Relaxed point defects in Pb5Ti3Zr2O15 (Cmm2)

Each is one defect in a periodic cell, named by the atoms that it adds and removes. Nearby atoms may have rearranged, and its site needn't be the most stable one. Unless it was free, the lattice is the bulk crystal's, which may come from another functional.

Zr in place of one O atom (O59Pb20Ti12Zr9, charge +3, atomic moments summing to 0.8 μB), loosely relaxed in r2SCAN:
100
Lattice="-5.6129 0 -8.6532 5.6129 0 -8.6532 -2.8065 -14.0302 0" pbc="T T T"
O -1.427 -4.225 -15.955
O -1.408 -9.729 -15.934
Zr 0.023 -2.799 -15.467
Zr -2.792 -11.241 -15.445
Zr -2.527 -8.074 -15.169
O -0.546 -8.076 -14.174
O -2.468 -6.132 -14.232
O -0.056 -2.733 -13.486
O -2.691 -11.254 -13.432
Pb -0.218 -5.822 -13.263
Pb -0.057 -11.267 -13.067
Pb -2.804 -2.719 -13.076
Pb -0.012 -0.049 -13.076
Pb -2.872 -8.484 -12.47
O -4.241 -12.712 -11.454
O -1.289 -12.647 -11.467
O 1.295 -9.755 -11.509
O 1.374 -7.031 -11.496
O -4.132 -4.308 -11.52
O -1.477 -4.322 -11.549
O 1.479 -4.208 -11.518
O -1.503 -1.397 -11.494
O 1.417 -1.347 -11.471
O -4.229 -6.996 -11.358
O -1.416 -7.018 -11.402
O -4.288 -9.806 -11.313
O -1.358 -9.742 -11.341
Ti 2.721 -5.536 -11.215
Zr -0.04 -2.842 -11.157
Zr -2.791 -11.324 -11.074
Ti -5.626 -8.387 -11.051
Ti -2.821 -0.015 -11.083
Ti 2.822 -0.011 -11.121
Ti 0.051 -8.376 -10.991
Ti -2.799 -5.587 -10.994
Pb 2.976 -8.075 -9.428
O 2.684 -5.628 -9.362
O -5.621 -14.024 -9.304
O 0.031 -14.023 -9.33
O -5.619 -8.356 -9.253
O 0.024 -8.373 -9.236
O -2.794 -5.56 -9.24
O -5.566 -2.792 -9.167
O -0.086 -2.815 -9.167
O -2.732 -11.307 -9.102
O 2.719 -11.298 -9.132
Pb -5.595 -11.391 -8.757
Pb 0.005 -11.365 -8.756
Pb -5.461 -5.562 -8.82
Pb 2.818 -2.516 -8.848
Pb -2.533 -8.417 -8.729
Pb -0.112 -5.62 -8.746
Pb -2.782 -2.748 -8.72
Pb -0.022 -0.025 -8.713
Ti 2.782 -5.431 -7.281
O -6.924 -12.66 -7.15
O -4.228 -9.854 -7.152
Ti -5.406 -8.416 -7.179
O -4.185 -6.988 -7.21
O -1.441 -7.015 -7.155
O 1.332 -7.009 -7.203
O 1.342 -4.268 -7.181
O 1.458 -1.364 -7.172
O 4.16 -1.347 -7.189
O -4.225 -12.699 -7.125
O -1.326 -12.701 -7.146
O 1.341 -12.647 -7.099
O -1.286 -9.763 -7.138
O -4.185 -4.31 -7.097
O -1.488 -4.269 -7.081
O -1.469 -1.358 -7.144
O -4.155 -1.344 -7.13
Zr -2.749 -11.249 -6.775
O 1.522 -9.604 -6.81
Zr -0.021 -2.797 -6.781
Ti -5.601 -14.028 -6.71
Ti 0.026 -8.356 -6.687
Ti -2.786 -5.626 -6.708
Ti 2.822 -0.002 -6.72
O -0.128 -8.272 -4.886
O -2.732 -5.74 -4.916
O -2.815 -0.004 -4.934
O 2.807 -0.028 -4.947
O -2.701 -11.229 -4.79
O -0.001 -2.808 -4.803
Pb -2.793 -14.014 -4.394
Pb -0.042 -11.279 -4.372
Pb -2.691 -8.339 -4.442
Pb -0.033 -5.67 -4.421
Pb -2.827 -2.718 -4.43
O -4.233 -12.694 -2.861
O -1.339 -12.648 -2.803
O -1.361 -9.736 -2.751
O -1.432 -4.334 -2.849
O -1.481 -1.414 -2.817
O 1.429 -1.357 -2.838
O -1.465 -7.064 -2.704
Zr -2.839 -11.204 -2.461
Zr 0.01 -2.843 -2.504
Pb -2.76 -14.023 -0.097

Zr in place of one O atom (O59Pb20Ti12Zr9, charge +5, atomic moments summing to 0.8 μB), loosely relaxed in r2SCAN:
100
Lattice="-5.6129 0 -8.6532 5.6129 0 -8.6532 -2.8065 -14.0302 0" pbc="T T T"
O -1.262 -7.002 -16.105
O -1.397 -9.789 -15.843
Zr -2.835 -11.26 -15.423
Zr -0.048 -2.793 -15.431
O -1.377 -4.509 -15.269
Zr 0.139 -5.971 -15.033
O 0.138 -7.955 -14.087
O -2.768 -11.118 -13.443
O 0.004 -2.699 -13.417
Pb -0.019 -11.299 -13.057
Pb -2.835 -8.487 -13.066
Pb -0.004 -0.055 -13.061
Pb -2.815 -2.686 -13.037
Pb -0.04 -5.543 -12.339
O -1.346 -12.638 -11.482
O -4.218 -9.711 -11.536
O -1.375 -9.668 -11.465
O 1.312 -9.704 -11.487
O -4.191 -4.329 -11.455
O -1.487 -1.323 -11.454
O -4.309 -12.622 -11.437
O -4.184 -6.956 -11.411
O 1.426 -1.33 -11.424
O 1.41 -7.012 -11.331
O -1.542 -4.205 -11.326
Ti -5.659 -8.51 -11.203
O -1.399 -6.955 -11.234
O 1.405 -4.275 -11.234
Ti -5.659 -14.014 -11.074
Ti -0.002 -14.007 -11.081
Zr -2.811 -11.236 -11.13
Ti 2.83 -5.648 -11.005
Zr -0.028 -2.699 -11.032
Ti -0.016 -8.443 -10.944
Ti -2.832 -5.624 -10.9
Pb -5.562 -5.93 -9.454
O -5.65 -8.448 -9.386
O -5.645 -14.021 -9.284
O 2.81 -0.043 -9.291
O 0.021 -8.464 -9.188
O 2.934 -5.615 -9.206
O -2.753 -11.2 -9.137
O 2.743 -11.196 -9.139
O -2.792 -5.538 -9.147
O -5.821 -2.821 -9.112
O -0.105 -2.736 -9.06
Pb -5.622 -11.496 -8.817
Pb -2.672 -8.574 -8.831
Pb 2.688 -8.584 -8.808
Pb 2.801 -2.507 -8.848
Pb -2.834 -14.02 -8.669
Pb -0.018 -11.312 -8.691
Pb -0.009 -5.643 -8.665
Pb -2.777 -2.667 -8.721
O -4.221 -7.028 -7.602
Ti 2.771 -5.642 -7.266
O -4.208 -9.793 -7.228
Ti -5.612 -8.604 -7.192
O -6.978 -12.682 -7.148
O -4.276 -12.68 -7.127
O -1.347 -12.667 -7.106
O 1.346 -12.717 -7.085
O 1.363 -9.754 -7.083
O -1.351 -9.74 -7.06
O -1.357 -7.009 -7.141
O 1.438 -7.023 -7.126
O -4.345 -4.385 -7.14
O -1.507 -4.251 -7.051
O 1.429 -4.282 -7.061
O -4.205 -1.373 -7.116
O -1.506 -1.369 -7.097
O 4.063 -1.42 -7.104
O 1.395 -1.317 -7.117
Ti -2.705 -5.681 -7.015
Zr -2.793 -11.237 -6.75
Ti 0.024 -8.426 -6.697
Zr 0.01 -2.807 -6.741
Ti -2.827 -0.011 -6.698
Ti 2.771 -0.007 -6.673
O -3.322 -5.914 -5.311
O 0.072 -8.323 -4.916
O 2.759 -0.051 -4.896
O -2.851 -0.019 -4.921
O -2.864 -11.249 -4.779
O -0.034 -2.768 -4.755
Pb -3.044 -8.273 -4.544
Pb -0.038 -11.295 -4.403
Pb -0.018 -5.709 -4.398
Pb -2.818 -2.714 -4.427
Pb -0.023 -0.022 -4.384
O -1.518 -4.324 -2.895
O -4.29 -12.66 -2.816
O -1.4 -12.672 -2.793
O -1.335 -9.805 -2.844
O -1.381 -6.98 -2.823
O -1.506 -1.39 -2.808
O 1.424 -1.387 -2.752
Zr -2.847 -11.201 -2.497
Zr -0.03 -2.832 -2.461
Pb -0.017 -0.009 -0.069

Zr in place of one O atom (O59Pb20Ti12Zr9, charge +7, atomic moments summing to 0.9 μB), loosely relaxed in r2SCAN:
100
Lattice="-5.6129 0 -8.6532 5.6129 0 -8.6532 -2.8065 -14.0302 0" pbc="T T T"
O -1.341 -6.992 -16.014
O -1.402 -9.802 -15.831
Zr -2.843 -11.271 -15.418
Zr -0.05 -2.798 -15.437
O -1.401 -4.573 -15.184
Zr 0.16 -5.986 -15.022
O 0.149 -7.937 -14.091
O -2.79 -11.092 -13.432
O 0.031 -2.773 -13.414
Pb -0.011 -11.303 -13.064
Pb -2.856 -8.554 -13.09
Pb -2.816 -2.679 -13.058
Pb 0 -0.036 -13.049
Pb 0.009 -5.548 -12.32
O -1.36 -12.643 -11.493
O -4.241 -9.708 -11.497
O 1.317 -9.684 -11.485
O -1.485 -1.339 -11.462
O -4.3 -12.636 -11.441
O -1.387 -9.664 -11.45
O -4.219 -6.946 -11.361
O -4.17 -4.32 -11.443
O -1.511 -4.236 -11.362
O 1.433 -1.329 -11.43
O 1.407 -6.994 -11.338
O -1.399 -6.947 -11.298
O 1.44 -4.279 -11.259
Ti -5.668 -8.51 -11.179
Ti -5.659 -14.016 -11.081
Ti 0.002 -13.997 -11.089
Zr -2.816 -11.241 -11.12
Ti 2.869 -5.63 -11.018
Zr -0.018 -2.688 -11.04
Ti -0.024 -8.458 -10.944
Ti -2.843 -5.625 -10.906
Pb -5.509 -5.899 -9.469
O -5.721 -8.433 -9.354
O -2.835 -0.009 -9.286
O 2.81 -0.017 -9.296
O 0.011 -8.433 -9.183
O 2.919 -5.538 -9.2
O -2.742 -11.191 -9.124
O 2.737 -11.181 -9.131
O -2.782 -5.535 -9.147
O -5.825 -2.844 -9.103
O -0.102 -2.758 -9.067
Pb 2.805 -2.467 -8.881
Pb -5.633 -11.529 -8.822
Pb -2.658 -8.6 -8.824
Pb 2.687 -8.621 -8.821
Pb -2.829 -14.015 -8.661
Pb -0.019 -11.349 -8.702
Pb -0.028 -5.655 -8.687
Pb -2.769 -2.623 -8.743
O -4.253 -7.027 -7.637
Ti 2.78 -5.634 -7.338
O -4.221 -9.792 -7.23
Ti -5.625 -8.629 -7.217
O -6.983 -12.694 -7.137
O -4.277 -12.687 -7.121
O -1.345 -12.665 -7.096
O 1.343 -12.723 -7.08
O 1.369 -9.736 -7.072
O -1.37 -7.003 -7.138
O 1.484 -6.971 -7.104
O -4.356 -4.403 -7.146
O 1.51 -4.275 -7.11
O -4.206 -1.393 -7.1
O -1.499 -1.384 -7.087
O 4.057 -1.436 -7.09
O 1.396 -1.312 -7.123
O -1.358 -9.725 -7.041
Ti -2.696 -5.666 -7.038
O -1.484 -4.271 -7.046
Zr 0.023 -2.804 -6.752
Zr -2.795 -11.245 -6.744
Ti 0.021 -8.435 -6.696
Ti -2.826 -0.017 -6.691
Ti 2.772 -0.009 -6.659
O -3.372 -5.916 -5.316
O 0.072 -8.308 -4.918
O 2.754 -0.054 -4.883
O -2.846 -0.027 -4.915
O -2.872 -11.228 -4.774
O -0.01 -2.783 -4.767
Pb -3.04 -8.29 -4.53
Pb -2.812 -2.675 -4.452
Pb -0.049 -11.297 -4.402
Pb -0.019 -5.721 -4.411
Pb -0.016 -0.019 -4.387
O -1.356 -9.78 -2.85
O -1.511 -4.321 -2.896
O -1.394 -12.664 -2.784
O -4.297 -12.646 -2.821
O -1.427 -6.969 -2.837
O -1.498 -1.384 -2.803
O 1.426 -1.385 -2.752
Zr -2.846 -11.205 -2.495
Zr -0.022 -2.818 -2.458
Pb -0.013 -0.002 -0.063

Zr in place of one Pb atom (O60Pb19Ti12Zr9, charge +2), loosely relaxed in r2SCAN:
100
Lattice="-5.6129 0 -8.6532 5.6129 0 -8.6532 -2.8065 -14.0302 0" pbc="T T T"
O -1.362 -9.729 -16.078
O -1.417 -7.029 -16.081
O -1.465 -4.341 -15.709
Zr -2.805 -11.113 -15.535
Zr -0.013 -2.851 -15.461
O -0.605 -8.35 -13.77
O -2.802 -6.344 -13.792
O -2.815 -10.45 -13.633
O -0.025 -2.683 -13.468
Pb 0.018 -11.228 -13.085
Pb -0.082 -5.746 -13.115
Pb -2.823 -2.651 -13.067
Pb 0.017 -0.111 -13.057
Zr -2.814 -8.399 -12.801
O -4.111 -7.102 -11.557
O -1.501 -7.085 -11.567
O 1.337 -7.035 -11.579
O -4.264 -12.581 -11.545
O -1.344 -12.577 -11.538
O 1.283 -9.754 -11.507
O -4.157 -9.654 -11.515
O -1.482 -9.635 -11.509
O -4.176 -4.37 -11.492
O -1.448 -4.35 -11.5
O 1.463 -4.255 -11.526
O -1.435 -1.339 -11.466
O 1.418 -1.331 -11.469
Ti 2.805 -5.593 -11.194
Ti -5.611 -13.996 -11.087
Ti 0.001 -14.019 -11.093
Zr -2.802 -11.208 -11.052
Ti -5.579 -8.373 -11.07
Ti -0.04 -8.382 -11.08
Ti -2.808 -5.643 -11.056
Zr -0.01 -2.86 -11.123
O 2.809 -5.62 -9.428
O -5.615 -13.939 -9.323
O 0.006 -13.941 -9.327
O -5.523 -8.318 -9.327
O -0.109 -8.315 -9.334
O -2.805 -5.72 -9.29
O 2.814 -11.327 -9.191
O -2.8 -11.188 -9.101
O -5.628 -2.875 -9.132
O 0.01 -2.854 -9.139
Pb 2.822 -8.331 -8.942
Pb -5.604 -11.306 -8.72
Pb -0.003 -11.327 -8.731
Pb -5.564 -5.652 -8.734
Pb -0.038 -5.667 -8.73
Pb 2.809 -2.903 -8.696
Pb 0.006 -0.052 -8.667
Pb -2.787 -8.336 -8.613
Pb -2.802 -2.811 -8.65
O 1.362 -9.738 -7.441
O 1.431 -7.036 -7.433
O -4.166 -1.358 -7.152
O 1.46 -1.39 -7.167
O 4.162 -1.368 -7.173
O -4.247 -12.672 -7.12
O -1.362 -12.683 -7.119
O -6.964 -12.619 -7.073
O 1.358 -12.631 -7.076
O -4.244 -7.013 -7.055
O -1.361 -7.016 -7.061
O 1.466 -4.353 -7.07
O -4.139 -4.28 -7.099
O -1.469 -4.288 -7.107
O -1.443 -1.375 -7.149
O -4.308 -9.745 -7.015
O -1.298 -9.74 -7.004
Ti 0.133 -8.406 -6.851
Zr -2.8 -11.179 -6.775
Ti -5.723 -8.402 -6.847
Ti 2.811 -5.791 -6.848
Zr 0.018 -2.866 -6.786
Ti 2.811 -0.015 -6.752
Ti -5.613 -14.027 -6.733
Ti -2.804 -5.665 -6.692
O 0.651 -8.382 -5.126
O 2.807 -0.125 -4.978
O -2.804 -0.038 -4.964
O -2.797 -5.701 -4.925
O -2.821 -11.221 -4.795
O 0.038 -2.784 -4.803
Pb 0.009 -11.182 -4.422
Pb -2.816 -8.323 -4.388
Pb 0.048 -5.694 -4.441
Pb -2.794 -2.769 -4.397
Pb -0.013 -0.016 -4.399
O -4.259 -12.664 -2.871
O -1.358 -12.671 -2.879
O -1.285 -9.756 -2.868
O -1.351 -7.046 -2.917
O -1.441 -4.285 -2.876
O -1.454 -1.373 -2.795
O 1.475 -1.381 -2.789
Zr -2.805 -11.218 -2.518
Zr 0.01 -2.842 -2.468
Pb -2.805 -14.017 -0.045

Ti in place of one O atom (O59Pb20Ti13Zr8, charge +2), loosely relaxed in r2SCAN:
100
Lattice="-5.6129 0 -8.6532 5.6129 0 -8.6532 -2.8065 -14.0302 0" pbc="T T T"
O -1.38 -9.8 -15.829
O -1.524 -7.098 -15.557
Ti -0.083 -5.745 -15.507
Zr -2.823 -11.234 -15.411
O -1.497 -4.357 -15.431
Zr -0.056 -2.774 -15.436
O -0.017 -8.505 -13.483
O -2.799 -11.187 -13.429
O 0.007 -2.713 -13.442
Pb -2.802 -8.474 -13.055
Pb -2.832 -2.689 -13.095
Pb -0.018 -11.199 -13.004
Pb 0.006 -0.016 -13.021
Pb 0.01 -5.689 -12.693
O -4.148 -6.989 -11.667
O -4.074 -4.266 -11.668
O -4.283 -12.665 -11.456
O -4.241 -9.741 -11.497
O -1.469 -1.356 -11.467
O -1.372 -12.681 -11.441
O -1.376 -9.77 -11.418
O 1.342 -9.766 -11.38
O -1.453 -7.018 -11.424
O 1.419 -7.04 -11.405
O -1.478 -4.308 -11.421
O 1.459 -4.281 -11.404
O 1.455 -1.385 -11.436
Ti -5.599 -8.407 -11.176
Ti 0.001 -14.019 -11.088
Zr -2.828 -11.237 -11.076
Ti -0.029 -8.437 -11.051
Zr -0.037 -2.804 -11.116
Ti -2.84 -5.651 -11.017
Ti -2.82 0.001 -11.042
Pb -5.604 -5.655 -9.571
O -5.566 -8.237 -9.412
O -0.044 -8.398 -9.281
O -2.954 -5.685 -9.254
O 2.942 -5.66 -9.331
O 2.806 -0.073 -9.307
O -2.805 -0.028 -9.272
O -2.827 -11.199 -9.095
O 2.799 -11.21 -9.118
O -5.658 -2.915 -9.147
O -0.06 -2.756 -9.132
Pb 2.747 -2.513 -8.857
Pb 2.737 -8.586 -8.762
Pb -5.621 -11.224 -8.661
Pb -0.053 -11.203 -8.679
Pb -2.856 -8.421 -8.657
Pb -0.183 -5.709 -8.674
Pb -2.786 -2.749 -8.672
Pb -0.076 -0.002 -8.678
Ti 2.829 -5.666 -7.469
O 1.342 -9.761 -7.154
O 1.364 -7.01 -7.22
O 1.437 -4.321 -7.19
O 1.431 -1.356 -7.174
O 4.123 -1.357 -7.191
O -6.992 -12.692 -7.125
O -4.274 -12.684 -7.099
O -1.37 -12.661 -7.125
O 1.344 -12.679 -7.137
O -4.295 -9.795 -7.126
O -1.361 -9.758 -7.119
O -1.43 -7.016 -7.127
O -1.515 -4.277 -7.115
O -4.182 -1.371 -7.147
O -1.471 -1.378 -7.132
O -4.227 -7.081 -6.92
O -4.253 -4.33 -6.937
Zr -2.827 -11.206 -6.752
Ti -0.005 -8.369 -6.766
Zr 0.019 -2.873 -6.813
Ti -0.03 -14.009 -6.745
Ti -2.82 -0.013 -6.715
Ti -5.665 -8.454 -6.612
Ti -2.86 -5.665 -6.618
O 0.006 -8.35 -4.991
O 2.778 -0.033 -4.974
O -2.841 -0.065 -4.938
O -2.82 -11.192 -4.762
O -2.8 -5.699 -4.824
O 0.026 -2.74 -4.831
Pb -0.051 -5.719 -4.497
Pb -0.018 -11.264 -4.375
Pb -2.843 -8.42 -4.387
Pb -2.825 -2.709 -4.424
Pb -0.006 -0.041 -4.391
O -1.387 -7.005 -2.905
O -1.474 -4.271 -2.908
O -4.259 -12.684 -2.796
O -1.36 -12.679 -2.803
O -1.345 -9.751 -2.8
O -1.45 -1.391 -2.809
O 1.447 -1.369 -2.812
Ti -2.799 -5.633 -2.584
Zr -2.809 -11.234 -2.461
Zr 0.021 -2.851 -2.504
Pb -2.799 -13.99 -0.052

Ti in place of one O atom (O59Pb20Ti13Zr8, charge +4), loosely relaxed in r2SCAN:
100
Lattice="-5.6129 0 -8.6532 5.6129 0 -8.6532 -2.8065 -14.0302 0" pbc="T T T"
O -1.457 -4.276 -15.836
O -1.439 -9.623 -15.628
O -1.468 -6.934 -15.593
Zr -2.83 -11.287 -15.41
Zr -0.028 -2.815 -15.44
O 0.091 -8.355 -13.594
O -0.039 -2.744 -13.46
O -2.8 -11.21 -13.418
Pb 0.019 -5.693 -13.054
Pb -2.825 -2.638 -13.066
Pb -0.038 -11.213 -13.007
Pb -0.024 -0.021 -13.02
Pb -2.813 -8.473 -12.748
O -4.202 -6.972 -11.481
O -1.434 -6.977 -11.477
O 1.371 -6.978 -11.509
O -4.149 -4.312 -11.491
O -1.479 -4.318 -11.49
O 1.438 -4.275 -11.507
O -4.27 -12.677 -11.427
O -1.354 -12.662 -11.447
O -4.283 -9.756 -11.355
O -1.337 -9.767 -11.373
O 1.328 -9.748 -11.419
O -1.479 -1.365 -11.445
O 1.442 -1.376 -11.441
Ti 2.794 -5.563 -11.274
Ti -0.008 -14.014 -11.091
Zr -2.825 -11.258 -11.072
Ti -5.604 -8.357 -11.094
Ti -0.024 -8.362 -11.074
Zr -0.041 -2.831 -11.122
Ti -5.628 -14.016 -11.039
Ti -2.816 -5.604 -11
Pb 2.826 -8.344 -9.648
O 2.81 -5.656 -9.353
O -5.641 -13.974 -9.259
O 0.009 -8.259 -9.303
O -5.691 -8.24 -9.322
O 2.789 -0.002 -9.301
O -2.815 -5.641 -9.223
O -2.755 -11.231 -9.085
O 2.879 -11.154 -9.102
O -5.57 -2.778 -9.14
O -0.039 -2.812 -9.132
Pb 2.776 -2.477 -8.859
Pb -0.228 -5.66 -8.769
Pb -5.399 -5.648 -8.78
Pb -5.665 -11.322 -8.741
Pb -0.097 -11.29 -8.733
Pb -2.816 -8.415 -8.705
Pb -2.826 -2.725 -8.681
Pb -0.054 -0.01 -8.695
Ti 2.807 -5.483 -7.513
O 1.456 -4.28 -7.172
O 1.448 -1.353 -7.171
O 4.152 -1.339 -7.181
O -4.263 -12.673 -7.104
O -1.36 -12.659 -7.114
O -6.944 -12.631 -7.098
O 1.321 -12.643 -7.116
O -1.343 -9.754 -7.132
O -4.274 -9.735 -7.13
O -4.218 -6.98 -7.13
O -1.434 -6.997 -7.118
O -4.156 -4.271 -7.088
O -1.464 -4.296 -7.074
O -1.464 -1.363 -7.116
O -4.18 -1.337 -7.126
O 1.423 -9.629 -6.989
O 1.435 -6.941 -6.969
Ti 2.793 -8.263 -6.905
Zr -2.831 -11.234 -6.754
Zr 0.005 -2.828 -6.79
Ti -0.016 -14.018 -6.723
Ti -5.507 -8.366 -6.699
Ti -0.125 -8.366 -6.703
Ti -2.822 -5.594 -6.668
Ti -2.808 0 -6.694
O 2.801 -0.075 -4.953
O -0.097 -8.362 -4.944
O -2.83 -5.665 -4.883
O -2.816 -0.039 -4.92
O -2.791 -11.174 -4.773
O 0.04 -2.745 -4.807
Pb -0.04 -11.213 -4.353
Pb -2.816 -8.424 -4.435
Pb -0.043 -5.684 -4.407
Pb -2.83 -2.66 -4.42
Pb -0.007 -0.028 -4.379
O -1.394 -6.976 -2.883
O -1.453 -4.279 -2.861
O -4.265 -12.667 -2.798
O -1.352 -12.661 -2.804
O -1.332 -9.756 -2.796
O -1.459 -1.373 -2.791
O 1.449 -1.356 -2.801
Zr 0.014 -2.832 -2.479
Zr -2.823 -11.24 -2.449
Pb 0.027 -0.049 -0.069

Ti in place of one O atom (O59Pb20Ti13Zr8, charge +6), loosely relaxed in r2SCAN:
100
Lattice="-5.6129 0 -8.6532 5.6129 0 -8.6532 -2.8065 -14.0302 0" pbc="T T T"
O -1.324 -6.95 -16.289
O -1.426 -9.79 -15.831
Zr -2.852 -11.264 -15.414
Zr -0.051 -2.862 -15.406
O -1.461 -4.651 -15.257
Ti -0.105 -6.103 -15.169
O -0.197 -7.746 -14.188
O -2.776 -11.147 -13.439
O -0.096 -2.701 -13.414
Pb -2.79 -8.462 -13.069
Pb -2.746 -2.671 -13.076
Pb -0.015 -11.284 -13.037
Pb -0.004 -0.01 -13.036
Pb 0.039 -5.525 -12.588
O -1.324 -12.607 -11.46
O -4.241 -9.728 -11.535
O -1.37 -9.657 -11.507
O 1.326 -9.701 -11.456
O -4.269 -12.64 -11.425
O -4.2 -6.998 -11.402
O -1.382 -6.953 -11.397
O 1.394 -6.986 -11.402
O -4.176 -4.337 -11.409
O -1.472 -4.273 -11.403
O 1.467 -4.244 -11.409
O -1.499 -1.359 -11.427
O 1.416 -1.313 -11.411
Ti -5.631 -14.012 -11.074
Ti -0.002 -13.996 -11.078
Zr -2.802 -11.209 -11.1
Ti -5.583 -8.466 -11.077
Ti 2.841 -5.633 -11.146
Zr -0.017 -2.728 -11.07
Ti -0.011 -8.395 -10.991
Ti -2.812 -5.643 -10.97
Pb -5.512 -5.591 -9.494
O -5.635 -14.026 -9.276
O -5.525 -8.518 -9.274
O 2.812 -5.493 -9.302
O 2.812 -0.028 -9.285
O -0.006 -8.383 -9.225
O -2.816 -5.589 -9.212
O 2.757 -11.254 -9.123
O -2.795 -11.198 -9.104
O -5.742 -3.026 -9.108
O -0.124 -2.797 -9.088
Pb 2.79 -2.484 -8.902
Pb -5.619 -11.545 -8.802
Pb 2.63 -8.591 -8.839
Pb -2.708 -8.456 -8.751
Pb -0.248 -5.621 -8.753
Pb -2.738 -2.648 -8.76
Pb -2.828 -14.014 -8.665
Pb 2.782 -14.024 -8.682
Pb -0.037 -11.317 -8.683
Ti 2.683 -5.613 -7.458
O -4.227 -6.981 -7.341
Ti -5.636 -8.641 -7.249
O -1.393 -6.995 -7.158
O 1.356 -12.752 -7.093
O -7.002 -12.728 -7.126
O -4.284 -12.693 -7.094
O -1.346 -12.682 -7.089
O -4.24 -9.778 -7.063
O 1.333 -9.767 -7.118
O -1.368 -9.734 -7.082
O 1.512 -7.024 -7.145
O 1.442 -4.291 -7.13
O -1.569 -4.245 -7.089
O -4.193 -1.468 -7.077
O 4.065 -1.483 -7.129
O -1.492 -1.376 -7.113
O 1.396 -1.348 -7.133
O -4.436 -4.573 -6.786
Zr -0.007 -2.814 -6.755
Zr -2.799 -11.239 -6.744
Ti -0.009 -8.409 -6.748
Ti -2.765 -5.66 -6.712
Ti -2.838 -0.038 -6.682
Ti 2.776 -0.032 -6.686
O -0.032 -8.303 -4.976
O -2.704 -5.785 -4.922
O 2.789 -0.096 -4.909
O -2.844 -0.043 -4.908
O -2.806 -11.236 -4.764
O -0.063 -2.804 -4.768
Pb -0.089 -5.729 -4.469
Pb -2.797 -13.996 -4.383
Pb -0.015 -11.238 -4.378
Pb -2.781 -8.39 -4.406
Pb -2.796 -2.694 -4.42
O -4.258 -12.671 -2.827
O -1.358 -12.65 -2.791
O -1.35 -9.736 -2.818
O -1.425 -4.346 -2.822
O -1.511 -1.405 -2.755
O 1.429 -1.352 -2.762
O -1.37 -7.005 -2.731
Zr -2.828 -11.206 -2.473
Zr 0.01 -2.791 -2.498

Ti in place of one O atom (O59Pb20Ti13Zr8, charge -2), loosely relaxed in r2SCAN:
100
Lattice="-5.6129 0 -8.6532 5.6129 0 -8.6532 -2.8065 -14.0302 0" pbc="T T T"
O -1.364 -9.831 -15.856
O -1.444 -7.146 -15.724
Zr -2.828 -11.231 -15.456
Zr -0.221 -2.974 -15.523
O -1.519 -4.62 -14.676
O -2.81 -11.11 -13.461
O -0.069 -8.532 -13.512
O -0.08 -2.623 -13.459
Pb 0.01 -0.189 -13.159
Pb -2.705 -2.804 -13.125
Pb -0.019 -11.212 -13.033
Pb -2.816 -8.484 -13.046
Pb -0.051 -5.672 -12.711
O -4.053 -4.27 -11.739
O -4.186 -6.988 -11.568
O -4.308 -12.653 -11.457
O -1.322 -12.615 -11.465
O -4.257 -9.737 -11.514
O -1.481 -1.363 -11.467
O 1.386 -1.297 -11.489
O 1.288 -9.814 -11.41
O -1.422 -9.73 -11.431
O 1.419 -7.099 -11.429
O -1.479 -6.992 -11.412
O -1.487 -4.272 -11.439
O 1.386 -4.301 -11.441
Ti 2.782 -5.642 -11.241
Ti 0.005 -14.011 -11.077
Zr -2.83 -11.262 -11.119
Ti -5.598 -8.392 -11.094
Ti -0.027 -8.439 -11.066
Zr -0.004 -2.781 -11.064
Ti -2.834 -0.025 -11.075
Ti -2.865 -5.645 -10.962
O 2.882 -5.653 -9.4
Pb -5.735 -5.308 -9.377
O 0.017 -13.921 -9.316
O -5.556 -8.374 -9.345
O -0.045 -8.381 -9.3
O -2.855 -0.074 -9.299
O -2.873 -5.649 -9.2
O -5.564 -2.634 -9.164
O -2.83 -11.217 -9.137
O 2.761 -11.23 -9.136
O -0.199 -2.764 -9.107
Pb 2.874 -2.848 -8.803
Pb -0.006 -11.283 -8.723
Pb -5.616 -11.229 -8.683
Pb -2.836 -8.389 -8.657
Pb 2.784 -8.409 -8.702
Pb -0.065 -5.696 -8.653
Pb -5.581 -0.128 -8.721
Pb -0.02 -0.011 -8.67
Pb -2.793 -2.754 -8.632
Ti 3.023 -5.443 -7.375
O 1.42 -6.991 -7.267
O -1.392 -12.671 -7.172
O -4.299 -9.849 -7.17
O 1.37 -9.723 -7.167
O -1.36 -6.999 -7.167
O 1.409 -4.276 -7.167
O 1.414 -1.344 -7.152
O -7 -12.692 -7.127
O -4.277 -12.701 -7.137
O 1.273 -12.596 -7.111
O -1.367 -9.737 -7.123
O -1.497 -4.266 -7.077
O -4.228 -1.401 -7.092
O -1.493 -1.372 -7.128
O 4.157 -1.28 -7.139
O -4.227 -4.325 -6.885
Ti -0.016 -14.026 -6.751
Zr -2.815 -11.214 -6.783
Ti 0.034 -8.351 -6.81
O -4.113 -7.194 -6.849
Ti -5.6 -5.825 -6.841
Zr 0.007 -2.85 -6.798
Ti -5.637 -8.471 -6.656
Ti -2.836 -5.678 -6.652
Ti -2.866 -0.034 -6.739
O -0.03 -14.009 -4.975
O 0.018 -8.305 -5.027
O -2.857 -0.047 -4.964
O -2.817 -11.189 -4.798
O -2.75 -5.754 -4.845
O -0.07 -2.745 -4.813
Pb -0.073 -5.767 -4.482
Pb -2.822 -2.724 -4.46
Pb -0.01 -11.282 -4.383
Pb -2.821 -8.39 -4.404
Pb -0.01 -0.051 -4.384
O -1.572 -4.22 -2.974
O -4.238 -12.688 -2.854
O -1.36 -7.001 -2.868
O -1.363 -12.662 -2.827
O -1.362 -9.738 -2.81
O -1.47 -1.378 -2.841
O 1.406 -1.344 -2.829
Zr 0.02 -2.895 -2.56
Zr -2.809 -11.22 -2.455
